Relaxed point defects in Ba7H12F2 (P-6)

Each is one defect in a periodic cell, named by the atoms that it adds and removes. Nearby atoms may have rearranged, and its site needn't be the most stable one. Unless it was free, the lattice is the bulk crystal's, which may come from another functional.

K in place of one Ba atom (Ba20F6H36K, charge -1), relaxed in r2SCAN:
63
Lattice="5.2538 -9.0999 0 -5.2538 -9.0999 0 0 0 -11.9917" pbc="T T T"
H -0.342 -15.643 -11.986
H 3.233 -10.665 -11.986
H -2.986 -10.241 -11.974
Ba -5.219 -9.09 -11.977
H 1.098 -8.686 -11.986
H -2.74 -5.724 -11.985
H 1.707 -3.934 -11.972
Ba 0.76 -14.38 -9.987
H -1.87 -14.257 -10.015
H 2.773 -12.705 -10.008
Ba -2.318 -11.679 -9.973
Ba 1.557 -10.364 -9.982
H 3.41 -8.202 -9.986
H 0.143 -2.057 -9.975
H -0.869 -9.547 -9.944
H -3.693 -7.949 -9.9
F 0.071 -5.973 -9.601
F 0.019 -12.159 -8.226
Ba -1.46 -7.875 -8.068
H -0.322 -15.622 -7.977
H 3.195 -10.637 -7.984
H -2.893 -10.094 -7.988
Ba 5.245 -9.085 -7.978
H 1.056 -8.663 -7.983
Ba 2.315 -6.392 -7.98
H -2.772 -5.64 -7.985
Ba -0.823 -3.861 -7.987
H 1.769 -3.824 -7.949
Ba 0.764 -14.342 -5.985
H -1.86 -14.202 -5.998
H 2.771 -12.68 -6.002
Ba -2.292 -11.622 -5.968
Ba 1.565 -10.34 -5.974
H -0.876 -9.389 -5.998
H 3.407 -8.19 -5.979
H -3.564 -7.928 -5.979
H 0.164 -2.019 -5.978
F 0.052 -5.984 -5.932
F 0.02 -12.107 -4.347
Ba -0.006 -18.182 -3.991
H -0.322 -15.618 -4
H 3.201 -10.641 -3.99
H -2.891 -10.088 -3.973
H 1.064 -8.652 -3.983
Ba 2.317 -6.384 -4.005
H -2.768 -5.647 -3.991
Ba -0.821 -3.868 -4.009
H 1.769 -3.82 -4.009
Ba -1.454 -7.879 -3.922
F 0.091 -5.951 -2.225
H -0.86 -9.57 -2.075
H -3.681 -7.953 -2.069
Ba 0.775 -14.404 -1.961
H -1.848 -14.24 -1.998
H 2.757 -12.7 -2.017
Ba -2.326 -11.672 -1.956
Ba 1.566 -10.356 -1.965
H 3.415 -8.201 -1.995
H 0.145 -2.057 -2
F 0.035 -12.173 -0.173
K -1.512 -8.044 -0.014
Ba 2.333 -6.449 -0.015
Ba -0.863 -3.89 -0.02

K in place of one Ba atom (Ba20F6H36K, charge +1), loosely relaxed in r2SCAN:
63
Lattice="5.2538 -9.0999 0 -5.2538 -9.0999 0 0 0 -11.9917" pbc="T T T"
H 3.261 -10.733 -11.987
Ba 2.388 -6.507 -11.98
H 1.718 -3.947 -11.963
H -0.234 -15.758 -11.851
H 1.045 -8.705 -11.866
H -2.762 -5.786 -11.818
H -2.788 -10.002 -11.744
F -0.004 -12.044 -11.595
H -1.87 -14.338 -10.018
Ba 0.742 -14.158 -9.992
H 2.865 -12.673 -9.997
Ba -2.271 -11.819 -10.007
Ba 1.636 -10.428 -9.992
H -3.342 -8.302 -10.005
H 3.539 -8.317 -9.998
H -3.907 -7.785 -9.983
H 0.208 -2.029 -9.987
F 0.109 -6.027 -9.511
F -0.022 -12.022 -8.351
H -2.701 -9.868 -8.305
H -0.172 -15.724 -8.108
H 1.04 -8.715 -8.086
H -2.793 -5.62 -8.075
H 3.233 -10.668 -7.99
Ba 2.392 -6.465 -7.993
Ba -0.788 -3.876 -7.981
H 1.805 -3.845 -7.975
Ba 0.015 -0.081 -7.926
Ba -1.308 -7.692 -7.839
Ba 0.801 -14.426 -5.975
H -1.824 -14.245 -6.035
H 2.809 -12.741 -6.013
Ba -2.255 -11.625 -6.02
Ba 1.617 -10.364 -5.987
H -0.822 -9.389 -6.01
H 3.49 -8.224 -6.01
H -3.486 -7.996 -6.016
F -0.018 -6.115 -5.982
H 0.212 -2.03 -6.011
F 0.039 -12.14 -4.555
H -0.275 -15.692 -3.975
H 3.244 -10.685 -3.98
H -2.857 -10.13 -3.994
Ba -5.211 -9.132 -3.999
H 1.146 -8.663 -3.973
Ba 2.388 -6.388 -3.976
H -2.736 -5.739 -3.964
Ba -0.827 -3.918 -3.981
H 1.796 -3.829 -4.008
Ba -1.404 -7.953 -3.947
F 0.076 -6.014 -2.231
H -0.789 -9.662 -2.114
H -3.615 -8.072 -2.056
Ba 0.85 -14.585 -1.955
H 2.706 -12.754 -1.966
Ba -2.384 -11.641 -1.954
Ba 1.653 -10.33 -1.988
H 3.471 -8.221 -1.951
H 0.159 -2.09 -1.967
H -1.75 -14.215 -1.929
K -1.369 -7.892 -0.322
Ba 0.039 -0.104 -0.052
Ba -0.852 -3.957 -0.006

K in place of one Ba atom (Ba20F6H36K, charge +3), loosely relaxed in r2SCAN:
63
Lattice="5.2538 -9.0999 0 -5.2538 -9.0999 0 0 0 -11.9917" pbc="T T T"
H -3.029 -10.115 -11.982
H 1.12 -8.621 -11.985
H -0.196 -15.469 -11.883
H -2.762 -5.842 -11.753
Ba -0.646 -4.359 -11.848
F 0.053 -11.852 -11.746
H 2.991 -12.328 -10.194
H -0.655 -2.049 -10.066
H 0.113 -1.97 -10.065
H -1.875 -14.164 -10.002
Ba 0.735 -14.03 -9.992
Ba -2.166 -11.595 -10.041
H -0.964 -9.235 -9.959
H 3.46 -8.263 -10.028
Ba 1.453 -10.17 -9.907
F -0.065 -5.924 -9.68
F 0.008 -11.923 -8.415
H -3.076 -9.874 -8.275
H 1.565 -3.633 -8.171
H -0.344 -15.499 -8.095
H -2.886 -5.714 -8.09
H 3.203 -10.62 -8.032
Ba 2.282 -6.223 -8.008
Ba 5.081 -8.932 -7.926
H 1.131 -8.541 -7.879
Ba -1.378 -7.813 -7.884
Ba -0.989 -3.901 -7.909
Ba -2.616 -11.494 -6.073
F -0.181 -5.887 -6.068
Ba 0.719 -14.429 -5.986
H -1.899 -14.004 -5.989
H 2.612 -12.662 -5.951
H -0.863 -9.566 -5.984
H -3.575 -8.003 -5.997
H -0.032 -1.953 -5.981
Ba 1.669 -10.227 -5.922
H 3.49 -8.044 -5.925
H -0.299 -15.56 -3.95
H 1.095 -8.584 -3.955
Ba -1.471 -7.932 -4.003
Ba 2.386 -6.33 -3.956
H -2.77 -5.703 -4.022
Ba -0.937 -3.92 -4.036
Ba 0.022 -18.062 -3.926
H -2.936 -10.121 -3.91
H 1.645 -3.766 -3.877
H 3.319 -10.652 -3.84
F 0.21 -12.131 -3.36
H -0.814 -9.479 -2.092
H -3.453 -7.904 -2.079
H -1.721 -14.26 -1.984
Ba -2.094 -11.701 -2.001
Ba 1.565 -10.297 -1.961
H 3.461 -8.247 -1.961
Ba 0.901 -14.379 -1.95
F -0.106 -6.126 -1.774
H -0.583 -2.199 -1.771
H 3.069 -12.522 -1.712
H 0.164 -2.055 -1.634
Ba -1.45 -8.038 -0.16
K 0.033 -17.936 -0.068
Ba 2.539 -6.44 -0.009
H 1.824 -3.82 -0.036

K in place of one Ba atom (Ba20F6H36K, atomic moments summing to 0.3 μB), loosely relaxed in r2SCAN:
63
Lattice="5.2538 -9.0999 0 -5.2538 -9.0999 0 0 0 -11.9917" pbc="T T T"
H 3.22 -10.636 -11.958
Ba 2.371 -6.465 -11.972
Ba -0.91 -3.85 -11.979
H 1.667 -3.945 -11.977
H -0.297 -15.681 -11.912
H 1.02 -8.642 -11.943
H -2.764 -5.721 -11.916
F -0.009 -12.065 -11.605
H -1.611 -9.017 -10.055
H -2.437 -8.704 -10.059
H -1.904 -14.24 -10.005
Ba 0.727 -14.214 -9.982
H 2.796 -12.627 -9.983
Ba -2.317 -11.672 -10
Ba 1.534 -10.369 -9.988
H 3.452 -8.216 -9.993
H 0.155 -2.009 -9.989
F 0.058 -5.97 -9.425
F -0.02 -12.053 -8.359
H -0.264 -15.657 -8.044
H 3.183 -10.611 -8.005
H -2.809 -10.018 -8.004
H 1.01 -8.671 -8.011
Ba 2.343 -6.409 -7.991
H -2.814 -5.597 -8.007
Ba -0.838 -3.826 -7.978
H 1.761 -3.816 -7.97
Ba -0.002 -0.012 -7.959
Ba -1.404 -7.739 -7.828
Ba 0.752 -14.381 -5.972
H -1.88 -14.227 -6.011
H 2.755 -12.706 -6.004
Ba -2.307 -11.629 -5.984
Ba 1.569 -10.347 -5.976
H -0.862 -9.413 -5.958
H 3.438 -8.193 -5.995
H -3.563 -7.944 -5.967
H 0.128 -2.004 -5.991
F -0.062 -6.092 -5.878
F 0.005 -12.136 -4.548
H -0.329 -15.647 -3.98
H 3.195 -10.647 -3.977
H -2.933 -10.106 -3.987
Ba 5.233 -9.096 -3.994
H 1.098 -8.659 -3.976
Ba -1.443 -7.912 -3.952
Ba 2.305 -6.384 -4.001
H -2.799 -5.696 -3.971
Ba -0.878 -3.905 -3.997
H 1.711 -3.841 -4.024
F 0.018 -6.034 -2.37
H -0.828 -9.69 -2.154
H -3.679 -7.984 -2.075
Ba 0.794 -14.504 -1.97
H -1.814 -14.228 -1.96
H 2.673 -12.699 -1.97
Ba -2.422 -11.67 -2.003
Ba 1.625 -10.29 -1.978
H 3.438 -8.186 -1.956
H 0.093 -2.055 -1.975
K -1.459 -7.929 -0.351
H -2.935 -10.186 -0.008
Ba -5.222 -9.127 -0.015

K in place of one Ba atom (Ba20F6H36K, charge +2, atomic moments summing to 0.3 μB), loosely relaxed in r2SCAN:
63
Lattice="5.2538 -9.0999 0 -5.2538 -9.0999 0 0 0 -11.9917" pbc="T T T"
H 3.1 -10.49 -11.888
H 0.886 -8.664 -11.826
F -0.07 -12.185 -11.619
H 3.486 -8.357 -10.375
H -1.905 -14.498 -10.194
Ba -2.385 -11.772 -10.077
H 3.807 -7.723 -10.085
Ba 0.725 -14.241 -10.04
H 2.731 -12.689 -10.001
Ba 1.375 -10.527 -10.008
H -1.708 -9.119 -10.039
H -2.515 -8.8 -9.999
H 0.185 -2.08 -9.962
F 0.053 -6.019 -9.718
F -0.077 -12.258 -8.404
H -0.355 -15.823 -8.288
H 3.214 -10.55 -8.151
H 1.137 -8.641 -8.171
H -2.812 -5.729 -8.162
Ba -0.868 -3.872 -8.054
H -2.692 -10.081 -8.03
Ba -5.117 -9.228 -7.985
Ba 2.273 -6.31 -7.972
H 1.722 -3.783 -7.966
Ba -1.319 -7.789 -7.896
Ba 0.809 -14.494 -6.151
F 0.027 -6.067 -6.224
H -1.754 -14.163 -6.053
H 2.654 -12.641 -6.076
H 3.536 -8.112 -6.057
H -3.482 -7.97 -6.063
Ba -2.301 -11.623 -6.01
Ba 1.74 -10.184 -6.03
H -0.746 -9.493 -6.017
H 0.135 -1.978 -6.015
H -0.228 -15.588 -4.085
Ba -1.437 -7.892 -4.076
H -2.716 -5.618 -4.13
Ba -0.853 -3.759 -4.057
H 3.243 -10.536 -4.016
H -2.845 -10.053 -4.046
Ba -5.183 -9.038 -3.958
H 1.116 -8.509 -4.031
Ba 2.494 -6.351 -4.047
H 1.738 -3.882 -4.048
F 0.04 -12.049 -3.456
Ba 0.84 -14.278 -2.162
H 2.765 -12.591 -2.057
H -0.851 -9.377 -2.083
H -3.505 -7.822 -2.102
H 0.137 -2.084 -2.13
Ba -2.298 -11.627 -2.042
Ba 1.608 -10.237 -2.023
H 3.456 -7.983 -1.954
H -1.773 -14.237 -1.914
F -0.111 -5.978 -1.676
K -5.147 -9.282 -0.238
Ba -1.566 -7.804 -0.227
Ba 2.048 -6.372 -0.179
H 1.654 -3.845 -0.083
H -2.712 -10.102 -0.045
H -2.97 -5.65 -0.031
Ba -0.917 -3.716 -0.036

O in place of one F atom (Ba21F5H36O, charge -1), relaxed in r2SCAN:
63
Lattice="5.2538 -9.0999 0 -5.2538 -9.0999 0 0 0 -11.9917" pbc="T T T"
H -0.361 -15.65 -11.983
H 3.228 -10.686 -11.983
H -2.865 -10.067 -11.98
Ba -1.399 -7.84 -11.908
Ba 2.225 -6.393 -11.917
Ba -0.827 -3.973 -11.914
Ba 0.742 -14.376 -9.995
H -1.836 -14.203 -9.996
H 2.708 -12.698 -9.995
Ba -2.306 -11.651 -9.994
Ba 1.576 -10.381 -9.996
H -0.865 -9.512 -9.991
H 3.419 -8.238 -9.993
H -3.584 -7.941 -9.993
O -0.011 -6.073 -10.034
H 0.171 -2.028 -9.993
Ba -1.4 -7.837 -8.083
Ba 2.237 -6.399 -8.086
Ba -0.828 -3.977 -8.085
H -0.36 -15.652 -8.003
F 0 -12.136 -7.962
H 3.23 -10.69 -8.003
H -2.862 -10.066 -8.002
Ba -5.247 -9.104 -7.986
H 1.089 -8.727 -7.972
H -2.847 -5.684 -7.971
H 1.761 -3.804 -7.973
Ba 0.726 -14.373 -6.002
H -1.909 -14.24 -6.009
H 2.767 -12.739 -6.011
Ba -2.3 -11.646 -6.005
Ba 1.581 -10.391 -6.005
H -0.859 -9.439 -6.011
H 3.411 -8.243 -5.977
H -3.588 -7.933 -5.974
F -0.026 -6.064 -6.031
H 0.178 -2.031 -5.977
H -0.343 -15.647 -3.993
F 0.002 -12.137 -4.001
H 3.214 -10.669 -3.998
H -2.872 -10.087 -4
Ba -5.249 -9.104 -3.997
H 1.049 -8.68 -4.002
Ba -1.467 -7.91 -4.01
Ba 2.317 -6.415 -3.994
H -2.781 -5.675 -3.996
Ba -0.854 -3.881 -4.008
H 1.74 -3.852 -4.002
F 0.048 -6.053 -2.076
Ba 0.727 -14.372 -1.995
H -1.902 -14.231 -1.985
H 2.774 -12.739 -1.989
Ba -2.303 -11.64 -1.993
Ba 1.578 -10.391 -1.994
H -0.86 -9.432 -1.99
H 3.409 -8.243 -2.02
H -3.587 -7.934 -2.022
H 0.178 -2.027 -2.021
F 0.002 -12.126 -0.045
Ba -5.248 -9.103 -0.009
H 1.087 -8.73 -0.026
H -2.842 -5.684 -0.031
H 1.762 -3.797 -0.023

O in place of one F atom (Ba21F5H36O, charge +1), loosely relaxed in r2SCAN:
63
Lattice="5.2538 -9.0999 0 -5.2538 -9.0999 0 0 0 -11.9917" pbc="T T T"
H -0.3 -15.613 -11.956
H 3.266 -10.578 -11.957
Ba -1.512 -7.719 -11.956
Ba 2.311 -6.453 -11.953
H -2.849 -5.57 -11.975
Ba -0.869 -3.856 -11.975
O -0.114 -11.75 -11.911
Ba -5.186 -9.064 -11.913
H 1.696 -3.886 -11.925
H -2.738 -10.038 -11.838
H 0.909 -8.699 -11.783
Ba 1.654 -10.452 -9.951
H -1.919 -14.302 -9.941
Ba 0.729 -14.343 -9.923
H 2.811 -12.737 -9.939
Ba -2.309 -11.796 -9.946
H 3.484 -8.218 -9.943
H -3.437 -7.916 -9.925
F -0.202 -6.185 -9.924
H 0.151 -2.019 -9.942
F -0.017 -12.075 -8.482
H 0.894 -8.723 -8.1
H -2.731 -10.056 -8.04
Ba -5.191 -9.084 -7.958
H -0.306 -15.645 -7.931
H 3.237 -10.618 -7.908
Ba -1.518 -7.731 -7.856
Ba 2.291 -6.478 -7.947
H -2.84 -5.58 -7.908
Ba -0.836 -3.872 -7.931
H 1.733 -3.889 -7.947
F -0.034 -6.072 -6.232
H -1.88 -14.228 -5.984
H 2.721 -12.652 -5.957
H 3.413 -8.191 -5.95
Ba 0.743 -14.374 -5.904
Ba -2.332 -11.645 -5.937
Ba 1.545 -10.299 -5.938
H -0.909 -9.417 -5.946
H -3.54 -7.957 -5.911
H 0.153 -2.003 -5.94
F -0.039 -12.145 -4.398
H 3.194 -10.59 -3.974
Ba 2.386 -6.397 -3.971
H 1.665 -3.884 -3.962
Ba -0.917 -3.771 -3.962
Ba -0.002 -18.181 -3.95
H -0.31 -15.637 -3.933
H -2.907 -10.102 -3.94
H 1.021 -8.583 -3.937
Ba -1.511 -7.963 -3.911
H -2.721 -5.676 -3.936
Ba 0.753 -14.346 -1.957
H -1.873 -14.202 -1.953
H 2.709 -12.631 -1.977
Ba -2.422 -11.664 -1.93
Ba 1.633 -10.269 -1.924
H -0.886 -9.504 -1.85
H 3.433 -8.164 -1.936
H -3.54 -7.92 -1.936
H 0.13 -1.987 -1.942
F -0.041 -6.08 -1.599
H -0.445 -10.863 -0.15

O in place of one F atom (Ba21F5H36O, atomic moments summing to 0.3 μB), loosely relaxed in r2SCAN:
63
Lattice="5.2538 -9.0999 0 -5.2538 -9.0999 0 0 0 -11.9917" pbc="T T T"
F -0.012 -12.167 -11.925
H 2.796 -12.77 -10.072
Ba 1.517 -10.398 -10.054
H -0.919 -9.468 -10.057
H -1.959 -14.27 -10.042
Ba 0.68 -14.327 -10.037
Ba -2.318 -11.681 -10.049
H 3.383 -8.191 -10.027
H -3.585 -7.939 -10.034
O -0.221 -6.063 -9.96
H -1.169 -5.819 -10.05
H 0.113 -2.019 -10.031
F -0.015 -12.116 -8.406
H -0.365 -15.642 -8.051
Ba 5.223 -9.086 -8.07
Ba -1.507 -7.967 -8.066
Ba 2.288 -6.408 -8.056
H -2.764 -5.688 -8.056
H 3.17 -10.632 -8.049
H -2.944 -10.124 -8.048
H 1.018 -8.666 -8.028
H 1.684 -3.861 -8.015
Ba -0.891 -3.831 -8.029
Ba 0.756 -14.461 -6.053
H -1.849 -14.19 -6.053
H 3.393 -8.197 -6.052
H 2.652 -12.687 -6.032
Ba -2.425 -11.647 -6.04
Ba 1.588 -10.303 -6.04
H -0.89 -9.537 -6.034
H -3.592 -7.968 -6.048
H 0.096 -2.021 -6.038
F 0.006 -6.041 -5.76
H -0.345 -15.637 -4.051
Ba -1.484 -7.925 -4.051
H 3.182 -10.648 -4.044
H -2.916 -10.095 -4.048
Ba 5.231 -9.09 -4.026
H 1.037 -8.666 -4.039
Ba 2.29 -6.395 -4.049
H -2.802 -5.691 -4.039
Ba -0.896 -3.883 -4.047
H 1.692 -3.834 -4.036
F -0.021 -12.109 -3.572
H -0.894 -9.44 -2.054
H 3.405 -8.19 -2.056
H -3.579 -7.936 -2.051
H 0.119 -2.012 -2.066
Ba 0.695 -14.345 -2.039
H -1.919 -14.245 -2.049
H 2.752 -12.737 -2.022
Ba -2.305 -11.66 -2.034
Ba 1.534 -10.382 -2.032
F 0.067 -6.055 -1.901
Ba -1.472 -7.918 -0.065
Ba 2.262 -6.42 -0.077
H 1.754 -3.853 -0.056
Ba -0.807 -3.825 -0.086
Ba -0.011 -18.172 -0.043
H -0.351 -15.617 -0.044
H 3.202 -10.634 -0.046
H -2.912 -10.095 -0.045
H 1.022 -8.693 -0.045

La in place of one Ba atom (Ba20F6H36La, charge +1), loosely relaxed in r2SCAN:
63
Lattice="5.2535 -9.0993 0 -5.2535 -9.0993 0 0 0 -11.9967" pbc="T T T"
H 3.199 -10.664 -11.962
Ba -5.238 -9.111 -11.968
H 1.032 -8.674 -11.982
Ba -1.474 -7.914 -11.957
Ba 2.299 -6.394 -11.98
Ba -0.832 -3.908 -11.979
H -2.848 -10.215 -11.832
H 1.821 -3.754 -11.812
F -0.363 -12.063 -11.49
Ba 0.702 -14.351 -9.995
H -1.953 -14.07 -9.993
H 2.74 -12.699 -9.995
La -2.297 -11.675 -9.994
Ba 1.492 -10.377 -9.996
H -1.031 -9.595 -9.992
H 3.425 -8.17 -9.996
H -3.567 -7.952 -9.994
F -0.004 -6.112 -10.026
H 0.367 -2.08 -9.995
F -0.373 -12.055 -8.465
H -2.857 -10.213 -8.157
H 1.814 -3.756 -8.18
H -0.329 -15.641 -7.993
H 3.196 -10.659 -8.028
Ba -5.244 -9.108 -8.027
H 1.026 -8.669 -8.014
Ba -1.483 -7.924 -8.022
Ba 2.308 -6.395 -8.003
H -2.788 -5.672 -7.997
Ba -0.839 -3.895 -8.005
F 0.07 -5.966 -6.206
Ba 0.778 -14.438 -5.966
H -1.837 -14.217 -6.018
H 2.711 -12.688 -6.022
Ba -2.326 -11.669 -6.022
Ba 1.613 -10.312 -5.978
H -0.868 -9.497 -6.025
H 3.433 -8.207 -5.996
H -3.531 -8.018 -6.019
H 0.157 -2.06 -6.019
H -0.29 -15.691 -4.001
F 0.002 -12.158 -3.97
H 3.231 -10.644 -4.002
H -2.866 -10.132 -3.999
Ba -5.225 -9.13 -3.998
H 1.063 -8.614 -4.001
Ba -1.469 -7.991 -3.994
Ba 2.381 -6.386 -3.996
H -2.713 -5.741 -4.002
Ba -0.877 -3.872 -3.997
H 1.718 -3.859 -4
Ba 0.779 -14.441 -2.031
H -1.838 -14.218 -1.974
H 2.716 -12.692 -1.973
Ba -2.323 -11.667 -1.976
Ba 1.619 -10.316 -2.019
H -0.863 -9.495 -1.965
H 3.436 -8.208 -2.005
H -3.528 -8.019 -1.979
H 0.158 -2.06 -1.981
F 0.071 -5.965 -1.816
H -0.331 -15.641 -0.002
H -2.792 -5.671 0

La in place of one Ba atom (Ba20F6H36La, charge -1), loosely relaxed in r2SCAN:
63
Lattice="5.2535 -9.0993 0 -5.2535 -9.0993 0 0 0 -11.9967" pbc="T T T"
H -2.876 -10.186 -11.928
H 1.776 -3.772 -11.911
F -0.307 -12.076 -11.119
F -0.059 -6.139 -10.259
Ba 0.707 -14.365 -10.085
H -2 -14.064 -10.084
H 2.762 -12.71 -10.142
La -2.379 -11.664 -10.085
Ba 1.506 -10.364 -10.106
H -1.047 -9.601 -10.095
H 3.449 -8.138 -10.103
H -3.583 -7.989 -10.104
H 0.291 -2.053 -10.107
H -2.914 -10.198 -8.263
H 1.731 -3.756 -8.281
H 3.228 -10.643 -8.165
H 1.05 -8.578 -8.151
H -0.35 -15.668 -8.104
Ba 5.245 -9.09 -8.12
Ba -1.484 -8.005 -8.144
Ba 2.334 -6.318 -8.079
H -2.721 -5.748 -8.121
Ba -0.898 -3.874 -8.129
Ba 0.754 -14.366 -6.133
H -1.906 -14.247 -6.076
H 2.803 -12.707 -6.136
Ba -2.335 -11.66 -6.11
Ba 1.565 -10.342 -6.148
H -0.901 -9.396 -6.107
H 3.453 -8.162 -6.106
H -3.535 -8.077 -6.133
F 0.133 -5.868 -6.14
H 0.089 -2.018 -6.137
F 0.007 -12.11 -4.962
H 3.233 -10.648 -4.155
Ba -0.868 -3.855 -4.159
H -0.321 -15.666 -4.145
H -2.889 -10.092 -4.095
Ba -5.241 -9.103 -4.139
H 1.039 -8.592 -4.121
Ba -1.486 -7.971 -4.104
Ba 2.365 -6.387 -4.111
H -2.696 -5.724 -4.127
H 1.699 -3.874 -4.052
Ba 0.779 -14.499 -2.128
H -1.935 -14.245 -2.088
H 2.82 -12.748 -2.138
Ba -2.393 -11.625 -2.067
Ba 1.683 -10.281 -2.128
H -0.862 -9.403 -2.09
H -3.524 -8.114 -2.076
H 3.529 -8.124 -2.109
H 0.041 -2 -2.094
F 0.041 -12.136 -1.932
F 0.04 -6.033 -1.732
H -0.354 -15.638 -0.088
H 3.227 -10.66 -0.065
Ba -5.246 -9.093 -0.068
H 1.047 -8.656 -0.091
Ba -1.457 -7.908 -0.066
Ba 2.296 -6.389 -0.073
H -2.787 -5.697 -0.106
Ba -0.856 -3.914 -0.114

La in place of one Ba atom (Ba20F6H36La, charge -3), loosely relaxed in r2SCAN:
63
Lattice="5.2535 -9.0993 0 -5.2535 -9.0993 0 0 0 -11.9967" pbc="T T T"
H -0.421 -15.509 -11.984
F 1.219 -12.302 -11.971
Ba 2.203 -6.326 -11.973
H -3.076 -10.195 -11.902
H -1.107 -10.078 -10.285
Ba 0.846 -14.239 -10.097
H -1.885 -13.939 -10.144
Ba 1.514 -10.143 -10.094
H 3.459 -8.069 -10.063
H -3.587 -7.966 -10.073
F 0.349 -7.567 -10.107
La -2.839 -11.748 -10.032
H 0.081 -1.894 -10.001
H 2.773 -12.505 -9.843
H -0.347 -15.577 -8.178
H -3 -10.176 -8.221
Ba -1.416 -8.126 -8.202
Ba -0.02 -18.089 -8.072
H 3.193 -10.477 -8.083
Ba 2.328 -6.333 -8.146
H 1.636 -3.798 -8.097
H -2.63 -5.778 -8.05
Ba -0.935 -3.712 -7.951
H 1.104 -8.616 -7.828
Ba 0.716 -14.445 -6.108
H -1.978 -14.253 -6.081
Ba -2.374 -11.627 -6.094
H -0.897 -9.394 -6.062
H -3.551 -8.055 -6.099
H 0.047 -1.921 -6.054
H 2.71 -12.754 -6.003
Ba 1.596 -10.337 -6.041
H 3.536 -8.118 -6.023
F 0.018 -6.008 -5.714
F -0.021 -12.151 -5.296
Ba -0.015 -18.16 -4.065
H 3.24 -10.647 -4.068
H -2.928 -10.047 -4.071
H 1.063 -8.675 -4.053
Ba -1.434 -7.881 -4.066
H -2.82 -5.718 -4.065
Ba -0.864 -3.932 -4.088
H 1.709 -3.822 -4.07
H -0.329 -15.602 -4.038
Ba 2.29 -6.393 -4.049
F -0.125 -12.12 -2.595
F 0.03 -6.063 -2.48
H 2.804 -12.792 -2.211
Ba 1.633 -10.395 -2.05
H -0.934 -9.457 -2.071
H 3.518 -8.145 -2.1
H -0.04 -1.927 -2.056
Ba 0.746 -14.387 -1.997
H -2.003 -14.221 -2.005
Ba -2.513 -11.613 -2.046
H -3.566 -8.059 -2.031
H 1.036 -8.654 -0.35
H -2.642 -5.805 -0.096
Ba -0.037 -18.032 -0.034
H 3.231 -10.365 0.001
Ba -1.474 -8.083 -0.016
H 1.58 -3.755 -0.026
Ba -1.166 -3.645 -0.023

La in place of one Ba atom (Ba20F6H36La, atomic moments summing to 0.2 μB), loosely relaxed in r2SCAN:
63
Lattice="5.2535 -9.0993 0 -5.2535 -9.0993 0 0 0 -11.9967" pbc="T T T"
H 3.224 -10.63 -11.992
H 1.062 -8.649 -11.99
H -2.827 -10.248 -11.838
H 1.821 -3.759 -11.801
F -0.241 -12.095 -10.919
Ba 0.71 -14.389 -10.054
H 2.734 -12.703 -10.051
H 3.454 -8.149 -10.054
H -1.961 -14.072 -9.993
Ba 1.519 -10.355 -10.049
H -1.022 -9.58 -10.001
H -3.566 -7.981 -10.046
H 0.324 -2.064 -10.036
La -2.319 -11.667 -9.947
F -0.026 -6.081 -9.858
H -2.913 -10.174 -8.199
H 1.754 -3.766 -8.223
H -0.354 -15.659 -8.077
F -0.531 -12.009 -8.132
H 3.214 -10.65 -8.115
Ba 5.246 -9.097 -8.084
H 1.033 -8.642 -8.108
Ba -1.465 -7.883 -8.079
Ba 2.276 -6.384 -8.071
H -2.799 -5.679 -8.094
Ba -0.852 -3.917 -8.098
F -0.001 -6.013 -6.451
H 2.68 -12.676 -6.154
Ba 0.767 -14.466 -6.125
H -1.868 -14.235 -6.09
Ba -2.377 -11.663 -6.139
Ba 1.599 -10.272 -6.132
H -0.886 -9.473 -6.107
H 3.46 -8.17 -6.069
H -3.543 -8.046 -6.088
H 0.093 -2.03 -6.095
H -0.246 -15.696 -4.103
H 3.21 -10.592 -4.131
H -2.899 -10.156 -4.081
Ba -5.222 -9.122 -4.077
H 1.062 -8.543 -4.098
Ba -1.487 -8.051 -4.076
Ba 2.459 -6.388 -4.061
H -2.652 -5.766 -4.121
H 1.627 -3.929 -4.065
Ba -0.941 -3.803 -4.13
Ba 0.827 -14.493 -2.068
H 2.849 -12.741 -2.078
Ba 1.675 -10.276 -2.064
H 3.549 -8.123 -2.06
H 0.044 -2.024 -2.05
H -1.901 -14.263 -2.037
Ba -2.368 -11.661 -2.015
H -0.859 -9.424 -2.04
H -3.491 -8.153 -2.03
F 0.068 -12.149 -1.634
F 0.046 -6.062 -1.438
H -0.291 -15.668 -0.043
Ba -5.213 -9.119 -0.018
Ba -1.445 -7.927 -0.022
Ba 2.344 -6.389 -0.015
H -2.76 -5.701 -0.013
Ba -0.842 -3.896 -0.038
